Relaxed surfaces of Be2CuGaTe4 (I-4)

Miller indices refer to the conventional cell with roughly a = 5.8 Å, c = 11.5 Å. A slab's termination, or an adsorbate's site, needn't be the most stable one. Unless it was free, the lattice is the bulk crystal's, which may come from another functional.

A (100) slab (8 Be, 4 Cu, 4 Ga and 16 Te atoms), relaxed in r2SCAN+rVV10:
32
Lattice="5.7446 0 0 0 11.4272 0 0 0 25.698" pbc="T T F"
Te 1.868 10.608 6.921
Te 3.955 1.165 7.09
Be 0.075 0.058 8.406
Ga 0.891 4.733 8.474
Cu 2.511 9.052 8.709
Be 3.056 2.567 8.788
Te 4.152 4.394 9.794
Te 1.279 1.525 9.918
Te 1.446 7.155 9.941
Te 4.55 9.942 9.879
Cu 5.615 3.026 11.378
Be 2.878 5.811 11.37
Be 0.082 8.534 11.396
Ga 2.904 11.413 11.364
Te 4.309 7.228 12.743
Te 1.538 4.292 12.798
Te 1.335 10.005 12.9
Te 4.308 1.514 12.955
Be 5.739 0.098 14.328
Be 2.79 2.82 14.302
Ga 5.713 5.7 14.334
Cu 3.002 8.74 14.32
Te 1.426 1.441 15.757
Te 4.067 4.228 15.819
Te 1.594 7.239 15.78
Te 4.465 10.108 15.904
Be 5.561 8.28 16.91
Cu 0.361 3.338 16.989
Ga 1.981 10.446 17.224
Be 2.797 5.772 17.292
Te 4.662 6.878 18.608
Te 1.004 4.894 18.777

A (121) slab (10 Be, 5 Cu, 5 Ga and 20 Te atoms), relaxed in r2SCAN+rVV10 with the first 15 atoms held:
40
Lattice="7.0104 0 0 0.0507 10.7305 0 0 0 26.57" pbc="T T F"
Te 3.561 9.325 11.056
Cu 1.202 8.435 11.294
Te 2.437 2.342 11.505
Ga 7.01 1.538 11.92
Te 1.114 6.051 12.143
Be 5.859 5.371 12.547
Te 7.01 9.894 12.978
Be 4.707 9.204 13.174
Te 5.864 3.196 13.562
Cu 3.505 2.307 13.8
Te 4.791 6.944 14.011
Ga 2.354 6.14 14.427
Te 3.468 10.653 14.65
Be 1.202 9.973 15.054
Te 2.302 3.765 15.485
Te 3.375 8.133 7.104
Te 2.452 0.462 7.75
Be 1.586 6.89 7.991
Te 1.517 4.558 8.196
Be 0.435 10.658 8.67
Te 0.049 8.375 8.985
Cu 6.324 3.951 9.138
Ga 4.585 7.668 9.368
Te 5.828 1.5 9.536
Be 3.493 0.734 9.932
Te 4.643 5.278 10.395
Be 2.277 4.579 10.512
Be 6.977 3.103 15.705
Te 1.165 7.78 16.096
Cu 5.738 7.023 16.403
Te 6.995 0.783 16.532
Ga 4.551 10.706 17.069
Te 5.804 4.605 17.184
Be 3.558 3.851 17.677
Be 2.731 7.32 17.85
Te 4.736 8.431 18.282
Cu 1.316 1.456 18.498
Te 3.725 1.713 18.847
Ga 0.563 3.642 19.022
Te 2.561 5.44 19.272

A (121) slab (14 Be, 7 Cu, 7 Ga and 28 Te atoms), relaxed in r2SCAN+rVV10 with the first 20 atoms held:
56
Lattice="7.0104 0 0 0.0507 10.7305 0 0 0 31.5831" pbc="T T F"
Te 7.01 9.894 12.978
Be 4.707 9.204 13.174
Te 5.864 3.196 13.562
Cu 3.505 2.307 13.8
Te 4.791 6.944 14.011
Ga 2.354 6.14 14.427
Te 3.468 10.653 14.65
Be 1.202 9.973 15.054
Te 2.302 3.765 15.485
Be 7.01 3.075 15.68
Te 1.207 7.798 16.069
Cu 5.859 6.909 16.307
Te 0.084 0.816 16.518
Ga 4.657 0.011 16.934
Te 5.771 4.525 17.156
Be 3.505 3.844 17.56
Te 4.656 8.367 17.991
Be 2.354 7.677 18.187
Te 3.51 1.67 18.575
Cu 1.151 0.78 18.813
Te 3.388 8.096 7.089
Te 2.478 0.484 7.717
Be 1.582 6.881 7.967
Te 1.527 4.545 8.154
Be 0.471 10.668 8.642
Te 0.045 8.387 8.946
Cu 6.342 3.944 9.112
Ga 4.576 7.699 9.367
Te 5.854 1.495 9.527
Be 3.525 0.712 9.886
Te 4.662 5.286 10.355
Be 2.313 4.559 10.453
Te 3.534 9.342 11.074
Cu 1.168 8.438 11.257
Te 2.494 2.322 11.438
Ga 0.034 1.556 11.903
Te 1.148 6.037 12.075
Be 5.863 5.389 12.493
Te 2.442 5.415 19.109
Ga 6.996 4.565 19.488
Te 1.131 9.146 19.722
Be 5.879 8.432 20.108
Te 7.014 2.2 20.587
Be 4.645 1.567 20.721
Te 5.837 6.24 21.152
Cu 3.4 5.498 21.488
Te 4.705 9.982 21.574
Ga 2.221 9.174 22.133
Te 3.483 3.067 22.228
Be 1.255 2.313 22.774
Be 0.397 5.787 22.902
Te 2.392 6.905 23.362
Cu 6.06 10.657 23.524
Te 1.403 0.171 23.931
Ga 5.279 2.125 24.031
Te 0.244 3.917 24.348
